Relaxed crystal structures

Y4C7 (P21/c), relaxed in r2SCAN:
{"group": "P2_1/c", "cell": {"a": 3.708, "b": 12.607, "c": 13.778, "beta": 98.74}, "sites": [["Y", "4e", 0.1247, 0.0392, 0.3817], ["Y", "4e", 0.1326, 0.1959, 0.7896], ["Y", "4e", 0.2642, 0.7373, 0.4924], ["Y", "4e", 0.3008, 0.015, 0.1077], ["C", "4e", 0.1674, 0.6405, 0.3243], ["C", "4e", 0.2084, 0.1169, 0.95], ["C", "4e", 0.2456, 0.1101, 0.5484], ["C", "4e", 0.3033, 0.6515, 0.243], ["C", "4e", 0.3749, 0.671, 0.1521], ["C", "4e", 0.4099, 0.5837, 0.7714], ["C", "4e", 0.4147, 0.1043, 0.6396]]}

TlYTe2 (R-3m), relaxed in r2SCAN:
{"group": "R-3m", "cell": {"a": 4.45, "c": 24.462}, "sites": [["Tl", "3a", 0, 0, 0], ["Y", "3b", 0, 0, 0.5], ["Te", "6c", 0, 0, 0.2378]]}

TlYHgTe3 (Cmcm), relaxed in r2SCAN:
{"group": "Cmcm", "cell": {"a": 4.45, "b": 15.452, "c": 11.701}, "sites": [["Tl", "4c", 0, 0.7593, 0.25], ["Y", "4a", 0, 0, 0], ["Hg", "4c", 0, 0.4615, 0.25], ["Te", "8f", 0, 0.3636, 0.0492], ["Te", "4c", 0, 0.0805, 0.25]]}

Cs3YBi2 (Ibam), relaxed in r2SCAN:
{"group": "Ibam", "cell": {"a": 9.322, "b": 17.395, "c": 7.922}, "sites": [["Y", "4a", 0, 0, 0.25], ["Cs", "4b", 0.5, 0, 0.25], ["Cs", "8j", 0.2851, 0.3166, 0], ["Bi", "8j", 0.1857, 0.0961, 0]]}

Cs3YSb2 (Ibam), relaxed in r2SCAN:
{"group": "Ibam", "cell": {"a": 9.187, "b": 17.136, "c": 7.819}, "sites": [["Y", "4a", 0, 0, 0.25], ["Cs", "4b", 0.5, 0, 0.25], ["Cs", "8j", 0.2838, 0.3164, 0], ["Sb", "8j", 0.1836, 0.095, 0]]}

Cs2YBiTe (Pbcm), relaxed in r2SCAN:
{"group": "Pbcm", "cell": {"a": 8.606, "b": 15.642, "c": 7.725}, "sites": [["Y", "4c", 0.2236, 0.25, 0], ["Bi", "4d", 0.4085, 0.3587, 0.25], ["Te", "4d", 0.021, 0.1525, 0.25], ["Cs", "4d", 0.4197, 0.607, 0.25], ["Cs", "4d", 0.1247, 0.9098, 0.25]]}

CsY2Ag3Te5 (Cmcm), relaxed in r2SCAN:
{"group": "Cmcm", "cell": {"a": 4.561, "b": 16.385, "c": 18.685}, "sites": [["Cs", "4c", 0, 0.4427, 0.25], ["Y", "8f", 0, 0.3066, 0.5943], ["Ag", "8f", 0, 0.0805, 0.5344], ["Ag", "4c", 0, 0.1589, 0.25], ["Te", "8f", 0, 0.0662, 0.1183], ["Te", "8f", 0, 0.3239, 0.0703], ["Te", "4c", 0, 0.7546, 0.25]]}

TlYCdTe3 (Cmcm), relaxed in r2SCAN:
{"group": "Cmcm", "cell": {"a": 4.468, "b": 15.462, "c": 11.754}, "sites": [["Tl", "4c", 0, 0.758, 0.25], ["Y", "4a", 0, 0, 0], ["Cd", "4c", 0, 0.464, 0.25], ["Te", "8f", 0, 0.365, 0.0514], ["Te", "4c", 0, 0.0791, 0.25]]}

Cs3YBiSb (Pbcm), relaxed in r2SCAN:
{"group": "Pbcm", "cell": {"a": 9.255, "b": 17.26, "c": 7.872}, "sites": [["Y", "4c", 0.2432, 0.25, 0], ["Cs", "4c", 0.7481, 0.25, 0], ["Bi", "4d", 0.4314, 0.3473, 0.25], ["Sb", "4d", 0.0621, 0.1563, 0.25], ["Cs", "4d", 0.5399, 0.5676, 0.25], ["Cs", "4d", 0.971, 0.9347, 0.25]]}

Cs2YAuBi2 (Ibam), relaxed in r2SCAN:
{"group": "Ibam", "cell": {"a": 7.163, "b": 18.429, "c": 7.829}, "sites": [["Y", "4a", 0, 0, 0.25], ["Au", "4d", 0.5, 0, 0], ["Cs", "8j", 0.2108, 0.3247, 0], ["Bi", "8j", 0.2151, 0.1015, 0]]}

KTlY2Hg2Te6 (Pmmn), relaxed in r2SCAN:
{"group": "Pmmn", "origin": 2, "cell": {"a": 4.464, "b": 11.752, "c": 15.626}, "sites": [["Tl", "2b", 0.25, 0.75, 0.9917], ["K", "2a", 0.25, 0.25, 0.5081], ["Y", "4e", 0.25, -0.0002, 0.7535], ["Hg", "2a", 0.25, 0.25, 0.2079], ["Hg", "2b", 0.25, 0.75, 0.2856], ["Te", "4e", 0.25, 0.0494, 0.1119], ["Te", "4e", 0.25, 0.9512, 0.3806], ["Te", "2a", 0.25, 0.25, 0.8318], ["Te", "2b", 0.25, 0.75, 0.6751]]}

Cs3YBiSb (Pccm), relaxed in r2SCAN:
{"group": "Pccm", "cell": {"a": 9.251, "b": 17.271, "c": 7.869}, "sites": [["Y", "2e", 0, 0, 0.25], ["Y", "2h", 0.5, 0.5, 0.25], ["Cs", "2f", 0.5, 0, 0.25], ["Cs", "2g", 0, 0.5, 0.25], ["Bi", "4q", 0.1858, 0.0982, 0], ["Sb", "4q", 0.3165, 0.593, 0], ["Cs", "4q", 0.2861, 0.3195, 0], ["Cs", "4q", 0.2174, 0.8135, 0]]}

Cs3YBiSb (Pmmm), relaxed in r2SCAN:
{"group": "Pmmm", "cell": {"a": 5.498, "b": 5.245, "c": 22.314}, "sites": [["Y", "2q", 0, 0, 0.2545], ["Bi", "2s", 0.5, 0, 0.1817], ["Sb", "2r", 0, 0.5, 0.3243], ["Cs", "1b", 0.5, 0, 0], ["Cs", "1g", 0, 0.5, 0.5], ["Cs", "2r", 0, 0.5, 0.1322], ["Cs", "2s", 0.5, 0, 0.3697]]}
